Relaxed surfaces of Rh2GeSn (P21/c)

Miller indices refer to the conventional cell with roughly a = 7.0 Å, b = 5.8 Å, c = 7.5 Å, beta = 118.0°. A slab's termination, or an adsorbate's site, needn't be the most stable one. Unless it was free, the lattice is the bulk crystal's, which may come from another functional.

A (100) slab (8 Ge, 16 Rh and 8 Sn atoms), relaxed in RPBE:
32
Lattice="5.8155 0 0 0 7.4996 0 0 0 26.3244" pbc="T T F"
Sn 4.688 1.144 7.367
Sn 4.035 4.894 7.367
Rh 0.052 3.289 8.509
Rh 2.855 7.038 8.509
Rh 2.957 2.775 8.678
Rh 5.766 6.525 8.678
Ge 1.173 1.17 9.243
Ge 1.734 4.92 9.243
Ge 4.601 2.742 10.525
Ge 4.122 6.492 10.525
Rh 2.869 1.057 11.213
Rh 0.039 4.807 11.213
Rh 5.763 0.689 11.378
Rh 2.961 4.439 11.378
Sn 1.242 2.741 12.693
Sn 1.666 6.491 12.693
Sn 4.15 1.008 13.631
Sn 4.573 4.758 13.631
Rh 2.855 3.061 14.946
Rh 0.053 6.81 14.946
Rh 5.777 2.693 15.111
Rh 2.946 6.443 15.111
Ge 1.694 1.008 15.8
Ge 1.214 4.757 15.8
Ge 4.081 2.579 17.082
Ge 4.642 6.329 17.082
Rh 0.049 0.974 17.646
Rh 2.859 4.724 17.646
Rh 2.96 0.461 17.815
Rh 5.763 4.211 17.815
Sn 1.78 2.606 18.958
Sn 1.128 6.355 18.958

A (100) slab with H added as an adsorbate (8 Ge, 1 H, 16 Rh and 8 Sn atoms), relaxed in RPBE with the first 22 atoms held:
33
Lattice="5.8155 0 0 0 7.4996 0 0 0 26.3244" pbc="T T F"
Sn 4.688 1.144 6.117
Sn 4.035 4.894 6.117
Rh 0.052 3.289 7.259
Rh 2.855 7.038 7.259
Rh 2.957 2.775 7.428
Rh 5.766 6.525 7.428
Ge 1.173 1.17 7.993
Ge 1.734 4.92 7.993
Ge 4.601 2.742 9.275
Ge 4.122 6.492 9.275
Rh 2.869 1.057 9.963
Rh 0.039 4.807 9.963
Rh 5.763 0.689 10.128
Rh 2.961 4.439 10.128
Sn 1.242 2.741 11.443
Sn 1.666 6.491 11.443
Sn 4.15 1.008 12.381
Sn 4.573 4.758 12.381
Rh 2.855 3.061 13.696
Rh 0.053 6.81 13.696
Rh 5.777 2.693 13.861
Rh 2.946 6.443 13.861
Ge 1.698 1.007 14.571
Ge 1.217 4.756 14.562
Ge 4.086 2.592 15.792
Ge 4.634 6.286 15.794
Rh 2.867 4.697 16.407
Rh 0.01 0.947 16.472
Rh 5.767 4.204 16.582
Rh 3.002 0.449 16.672
H 4.495 0.71 17.633
Sn 1.788 2.602 17.723
Sn 1.149 6.32 17.706

A (100) slab with CH3 added as an adsorbate (1 C, 8 Ge, 3 H, 16 Rh and 8 Sn atoms), relaxed in RPBE with the first 22 atoms held:
36
Lattice="5.8155 0 0 0 7.4996 0 0 0 26.3244" pbc="T T F"
Sn 4.688 1.144 6.117
Sn 4.035 4.894 6.117
Rh 0.052 3.289 7.259
Rh 2.855 7.038 7.259
Rh 2.957 2.775 7.428
Rh 5.766 6.525 7.428
Ge 1.173 1.17 7.993
Ge 1.734 4.92 7.993
Ge 4.601 2.742 9.275
Ge 4.122 6.492 9.275
Rh 2.869 1.057 9.963
Rh 0.039 4.807 9.963
Rh 5.763 0.689 10.128
Rh 2.961 4.439 10.128
Sn 1.242 2.741 11.443
Sn 1.666 6.491 11.443
Sn 4.15 1.008 12.381
Sn 4.573 4.758 12.381
Rh 2.855 3.061 13.696
Rh 0.053 6.81 13.696
Rh 5.777 2.693 13.861
Rh 2.946 6.443 13.861
Ge 1.689 1.003 14.532
Ge 1.224 4.76 14.532
Ge 4.099 2.611 15.838
Ge 4.659 6.361 15.877
Rh 0.051 0.988 16.388
Rh 2.859 4.751 16.405
Rh 5.777 4.259 16.544
Rh 2.954 0.488 16.556
Sn 1.762 2.628 17.651
Sn 1.171 6.377 17.78
C 0.86 6.403 19.964
H 5.595 6.411 20.155
H 1.309 5.504 20.402
H 1.321 7.303 20.388
